Relaxed surfaces of CaPo (P63/mmc)

Miller indices refer to the conventional cell with roughly a = 4.5 Å, c = 7.8 Å. A slab's termination, or an adsorbate's site, needn't be the most stable one. Unless it was free, the lattice is the bulk crystal's, which may come from another functional.

A (10-10) slab (8 Ca and 8 Po atoms), relaxed in r2SCAN:
16
Lattice="4.5703 0 0 0 7.8058 0 0 0 29.5326" pbc="T T F"
Po 0 5.854 7.58
Ca 2.285 4.066 8.915
Ca 2.285 7.643 8.915
Po 0 1.951 10.026
Po 2.285 5.854 11.602
Ca 0 0.017 12.786
Ca 0 3.886 12.786
Po 2.285 1.951 14.085
Po 0 5.854 15.448
Ca 2.285 3.92 16.747
Ca 2.285 7.789 16.747
Po 0 1.951 17.93
Po 2.285 5.854 19.507
Ca 0 0.163 20.617
Ca 0 3.74 20.617
Po 2.285 1.951 21.953

A (10-12) slab (12 Ca and 12 Po atoms), relaxed in r2SCAN:
24
Lattice="4.5703 0 0 0 11.1172 0 0 0 29.8415" pbc="T T F"
Po 2.285 0.357 7.512
Ca 0 2.537 8.045
Ca 2.285 8.339 8.221
Po 2.285 5.097 8.268
Po 0 8.737 10.34
Ca 0 5.458 10.64
Ca 2.285 0.022 10.718
Po 0 2.269 11.269
Po 2.285 5.902 13.027
Ca 2.285 2.673 13.576
Ca 0 8.171 13.573
Po 2.285 10.516 13.959
Po 0 3.108 15.882
Ca 2.285 5.453 16.269
Ca 0 10.951 16.265
Po 0 7.721 16.814
Po 2.285 0.238 18.572
Ca 0 2.485 19.124
Ca 2.285 8.166 19.202
Po 2.285 4.887 19.501
Ca 0 5.285 21.62
Po 0 8.526 21.574
Ca 2.285 11.087 21.796
Po 0 2.149 22.329

A (11-24) slab (14 Ca and 14 Po atoms), relaxed in r2SCAN:
28
Lattice="7.9159 0 0 0 12.02 0 0 0 23.9238" pbc="T T F"
Po 6.809 3.096 7.422
Po 1.107 9.106 7.422
Ca 0.124 0.084 7.725
Ca 7.792 6.094 7.725
Po 2.743 1.255 8.958
Ca 4.216 4.117 9.034
Po 5.173 7.265 8.958
Ca 3.7 10.127 9.034
Ca 0.097 2.56 10.447
Po 1.413 5.536 10.435
Ca 7.819 8.569 10.447
Po 6.503 11.546 10.435
Ca 3.958 0.797 11.962
Po 5.374 3.802 11.962
Ca 3.958 6.807 11.962
Po 2.542 9.812 11.962
Po 1.413 2.067 13.489
Ca 0.097 5.044 13.477
Po 6.503 8.077 13.489
Ca 7.819 11.054 13.477
Ca 4.216 3.487 14.89
Ca 3.7 9.497 14.89
Po 5.173 0.338 14.966
Po 2.743 6.348 14.966
Ca 7.792 1.51 16.199
Ca 0.124 7.52 16.199
Po 6.809 4.508 16.502
Po 1.107 10.518 16.502

A (20-23) slab (28 Ca and 28 Po atoms), relaxed in r2SCAN:
56
Lattice="9.1405 0 0 2.2851 19.614 0 0 0 26.046" pbc="T T F"
Po 6.855 11.518 8.14
Ca 2.284 19.245 8.092
Po 2.284 11.645 8.152
Po 6.855 16.193 8.295
Ca 4.654 13.813 8.403
Ca 9.056 13.812 8.408
Po 2.282 16.241 8.352
Ca 2.288 8.723 9.342
Ca 6.855 8.655 9.384
Po 2.317 0.879 9.648
Po 6.828 0.882 9.653
Po 2.283 5.526 9.859
Po 6.858 5.492 9.877
Ca 4.566 3.131 10.034
Ca 9.148 3.134 10.1
Ca 4.692 17.12 10.465
Ca 9.018 17.119 10.467
Po 4.563 9.376 11.404
Po 9.149 9.384 11.404
Ca 2.287 11.825 11.353
Ca 6.851 11.8 11.351
Po 4.569 14.084 11.647
Po 9.139 14.081 11.654
Ca 4.565 6.182 12.211
Ca 9.148 6.21 12.206
Po 2.288 17.969 12.783
Po 6.854 17.976 12.777
Ca 2.285 0.71 13.023
Ca 6.855 0.71 13.023
Po 4.568 3.066 13.263
Po 9.142 3.059 13.269
Ca 6.848 14.825 13.84
Ca 2.29 14.852 13.835
Po 2.287 6.95 14.399
Po 6.856 6.954 14.392
Po 2.293 11.658 14.642
Po 6.846 11.651 14.642
Ca 4.568 9.209 14.693
Ca 9.145 9.235 14.695
Ca 2.164 3.915 15.581
Ca 6.978 3.916 15.579
Ca 6.848 17.901 15.946
Ca 2.29 17.904 16.012
Po 4.573 15.509 16.187
Po 9.138 15.542 16.169
Po 2.253 0.542 16.398
Po 6.883 0.539 16.393
Ca 4.568 12.312 16.704
Ca 9.141 12.379 16.662
Ca 2.201 7.222 17.643
Ca 6.94 7.222 17.638
Po 4.573 4.794 17.694
Po 9.141 4.842 17.751
Po 4.571 9.39 17.894
Po 9.141 9.517 17.906
Ca 4.572 1.79 17.954
